Relaxed surfaces of TaSbO5 (C2/c)

Miller indices refer to the conventional cell with roughly a = 8.5 Å, b = 6.3 Å, c = 7.3 Å, beta = 115.0°. A slab's termination, or an adsorbate's site, needn't be the most stable one. Unless it was free, the lattice is the bulk crystal's, which may come from another functional.

A (110) slab (30 O, 6 Sb and 6 Ta atoms), relaxed in r2SCAN:
42
Lattice="5.2263 0 0 2.4542 6.776 0 0 0 32.0157" pbc="T T F"
O 3.264 6.658 7.381
Ta 3.291 6.426 9.079
O 4.272 4.824 9.568
O 6.779 6.547 9.835
O 1.864 0.984 9.953
O 4.221 2.353 10.615
Sb 3.327 0.747 11.17
Sb 4.423 4.088 11.315
O 2.762 4.608 12.008
O 5.416 5.68 11.974
O 4.707 0.476 12.64
O 2.163 1.419 12.609
O 5.533 3.43 12.8
Ta 6.821 5.192 13.443
Ta 0.666 1.611 13.746
O 3.043 6.249 14.43
O 2.129 3.599 14.465
O 5.632 5.73 14.785
O 4.485 2.142 14.91
O 1.876 1.283 15.426
Sb 2.999 2.793 16.008
Sb 4.226 6.181 16.008
O 4.122 4.303 16.59
O 1.513 3.444 17.105
O 2.82 6.632 17.231
O 3.869 1.987 17.551
O 5.41 6.113 17.585
Ta 5.332 3.975 18.27
Ta 4.403 0.393 18.573
O 5.691 2.156 19.215
O 3.835 4.167 19.407
O 6.517 5.11 19.376
O 3.236 0.978 20.008
O 3.036 6.682 20.042
Sb 1.575 1.498 20.701
Sb 2.671 4.838 20.845
O 1.777 3.233 21.4
O 4.134 4.602 22.063
O 6.899 5.815 22.181
O 1.726 0.762 22.448
Ta 5.161 5.935 22.937
O 5.189 5.703 24.635

A (10-2) slab (60 O, 12 Sb and 12 Ta atoms), relaxed in r2SCAN:
84
Lattice="6.1901 0 0 0 15.2672 0 0 0 24.624" pbc="T T F"
O 6.124 2.038 7.436
O 0.066 9.672 7.436
O 0.016 5.569 7.458
O 2.075 7.618 7.502
O 6.174 13.203 7.458
O 4.115 15.252 7.502
O 3.889 3.838 7.779
Sb 0.192 7.632 7.788
O 2.301 11.471 7.779
Sb 5.998 15.265 7.788
Ta 5.764 3.816 8.11
Ta 0.426 11.45 8.11
O 4.553 7.609 8.294
O 1.637 15.242 8.294
O 1.061 3.726 9.403
Ta 2.988 7.621 9.428
O 5.13 11.36 9.403
Ta 3.202 15.254 9.428
Sb 3.029 3.807 9.54
Sb 3.161 11.441 9.54
O 5.373 0.03 9.597
O 3.19 1.878 9.589
O 2.885 5.732 9.551
O 0.817 7.663 9.597
O 3 9.512 9.589
O 3.305 13.366 9.551
O 4.991 3.889 9.978
O 1.199 11.523 9.978
O 4.273 7.518 11.104
O 1.917 15.151 11.104
O 0.18 1.914 11.342
O 6.011 9.547 11.342
O 2.396 3.791 11.414
O 0.198 5.683 11.403
Sb 0.042 7.62 11.399
O 3.795 11.424 11.414
O 5.992 13.317 11.403
Sb 6.148 15.254 11.399
Ta 0.292 3.797 11.55
Ta 5.898 11.43 11.55
O 4.23 0.071 11.743
O 1.96 7.704 11.743
O 5.055 3.694 12.881
O 1.135 11.328 12.881
Ta 3.387 7.602 13.074
Ta 2.803 15.236 13.074
Sb 3.137 3.779 13.226
O 3.293 5.716 13.221
O 5.491 7.608 13.21
Sb 3.053 11.412 13.226
O 2.897 13.349 13.221
O 0.7 15.242 13.21
O 2.916 1.851 13.282
O 3.275 9.485 13.282
O 1.178 3.881 13.52
O 5.012 11.515 13.52
O 1.896 7.509 14.646
O 4.294 15.143 14.646
O 6.095 1.887 15.035
O 3.912 3.736 15.027
O 0.095 9.52 15.035
O 2.278 11.369 15.027
O 5.98 5.666 15.073
Sb 6.124 7.591 15.084
O 0.21 13.3 15.073
Sb 0.066 15.225 15.084
O 2.035 0.039 15.221
Ta 6.083 3.778 15.196
O 4.156 7.672 15.221
Ta 0.107 11.412 15.196
O 1.458 3.79 16.33
O 4.732 11.424 16.33
Ta 2.669 7.583 16.514
Ta 3.521 15.216 16.514
Sb 3.288 3.767 16.836
O 0.794 7.561 16.845
Sb 2.903 11.4 16.836
O 5.396 15.195 16.845
O 5.17 3.78 17.122
O 1.02 11.414 17.122
O 3.161 1.727 17.188
O 3.111 5.829 17.166
O 3.029 9.36 17.188
O 3.079 13.463 17.166

A (010) slab (40 O, 8 Sb and 8 Ta atoms), relaxed in r2SCAN:
56
Lattice="7.2067 0 0 -3.5595 7.6335 0 0 0 26.5002" pbc="T T F"
O -3.453 7.55 7.199
O 3.86 0.066 7.683
O 3.79 3.672 7.918
O 1.68 2.006 7.996
O -1.502 5.658 8.175
Ta 2.076 0.032 8.265
O 1.93 5.645 8.326
Ta 2.333 7.601 8.335
O 5.793 1.932 8.363
Sb -1.695 3.814 8.706
Sb 2.034 3.763 8.689
O 0.159 3.853 9.386
O -3.294 7.435 9.594
O 2.671 0.343 9.986
O 2.26 3.701 10.593
O 5.22 3.819 10.608
O 5.323 0.039 10.716
O 0.096 1.919 11.432
O 0.004 5.72 11.409
Ta 0.117 3.822 11.51
Sb 3.574 7.623 11.532
Sb 3.593 0.015 11.628
O 3.617 5.692 11.78
O 3.717 1.936 11.956
Ta 3.752 3.816 12.016
O -1.816 7.59 12.409
O -1.333 3.753 12.925
O 1.539 3.954 12.869
O 6.773 0.063 13.518
O 0.342 7.496 13.574
O 3.697 3.86 14.033
Ta 1.688 0.001 14.427
O 1.724 1.88 14.486
O -1.736 5.758 14.662
Sb 1.848 3.801 14.815
Sb -1.693 3.827 14.91
Ta 1.765 7.628 14.932
O 5.345 1.898 15.011
O 1.877 5.73 15.033
O 0.118 3.778 15.726
O 3.18 0.116 15.849
O -3.339 7.631 15.834
O 2.769 3.473 16.457
O 5.175 4.015 16.848
O 1.722 7.597 17.056
Sb 7.136 0.002 17.736
Sb 3.407 0.054 17.753
O -0.353 1.884 18.08
Ta -0.452 3.849 18.107
O -0.049 5.805 18.116
Ta 3.365 3.785 18.178
O 3.383 5.792 18.267
O 3.76 1.81 18.446
O 1.651 0.145 18.524
O 1.58 3.751 18.76
O 5.334 3.9 19.243

A (11-2) slab (40 O, 8 Sb and 8 Ta atoms), relaxed in r2SCAN with the first 24 atoms held:
56
Lattice="5.2263 0 0 -0.6668 10.4616 0 0 0 26.8105" pbc="T T F"
O 4.764 5.174 11.183
O 4.941 2.441 11.702
Ta 3.538 3.716 11.746
Sb 1.212 1.227 11.848
O 2.143 4.998 11.797
Sb 0.878 6.458 11.848
O -0.387 7.919 11.9
Ta 3.444 9.201 11.95
O 2.709 0.014 11.994
O 2.219 7.743 12.514
O 0.139 0.072 13.015
O 2.166 2.382 13.132
O 3.924 3.969 13.678
O 0.724 6.279 13.795
O 3.203 9.07 14.297
O 3.381 6.337 14.817
Ta 1.978 7.612 14.861
O 0.583 8.894 14.911
O 3.946 1.353 15.014
Sb 4.877 5.124 14.962
Sb 4.544 10.355 14.962
Ta 2.551 2.636 15.064
O 1.148 3.91 15.108
O 1.326 1.178 15.628
O 3.254 9.035 7.512
O 0.935 6.453 7.63
O 0.987 1.221 8.338
O 3.64 1.154 8.393
O 1.099 3.941 8.479
Sb 2.125 7.808 8.504
O 3.6 6.45 8.632
O 0.582 9.007 8.559
Ta 4.344 10.187 8.718
Sb 2.37 2.51 8.752
Ta -0.09 5.428 8.939
O 3.733 3.844 9.384
O 1.129 6.683 9.95
O 3.051 8.868 9.989
O 0.123 0.025 10.653
O 2.269 2.391 10.69
O 3.82 3.961 16.121
O 0.74 6.326 16.158
O 2.371 7.945 16.821
O 4.294 10.13 16.86
O 2.356 2.507 17.426
Ta 0.953 0.923 17.872
Sb 3.719 3.841 18.058
Ta 1.078 6.626 18.093
O 1.823 10.363 18.179
O 4.99 2.411 18.331
O -0.386 7.806 18.252
Sb 3.297 9.005 18.306
O 2.449 5.197 18.418
O -0.124 5.13 18.472
O 4.487 10.359 19.18
O 2.168 7.778 19.298
